Relaxed point defects in LaNi4Al (Cmmm)

Each is one defect in a periodic cell, named by the atoms that it adds and removes. Nearby atoms may have rearranged, and its site needn't be the most stable one. Unless it was free, the lattice is the bulk crystal's, which may come from another functional.

One interstitial H atom (Al2HLa2Ni8), relaxed in r2SCAN with the lattice free:
13
Lattice="0.023 -5.2474 0 -4.2074 -13.0997 -3.9963 4.2074 13.0997 -3.9965" pbc="T T T"
Ni -1.989 -9.203 -5.957
Ni -2 -6.579 -6.042
Al 0.117 -2.658 -6.01
La -4.06 -13.168 -4.015
Ni -2.695 -10.586 -4.012
Ni -1.282 -7.82 -4.012
La 0.06 0.009 -4.015
Ni 1.51 2.747 -4.021
Ni 2.927 5.046 -4.021
H 2.207 6.52 -3.753
Ni -1.989 -9.203 -2.062
Ni -2 -6.579 -1.983
Al 0.113 -2.648 -2.013
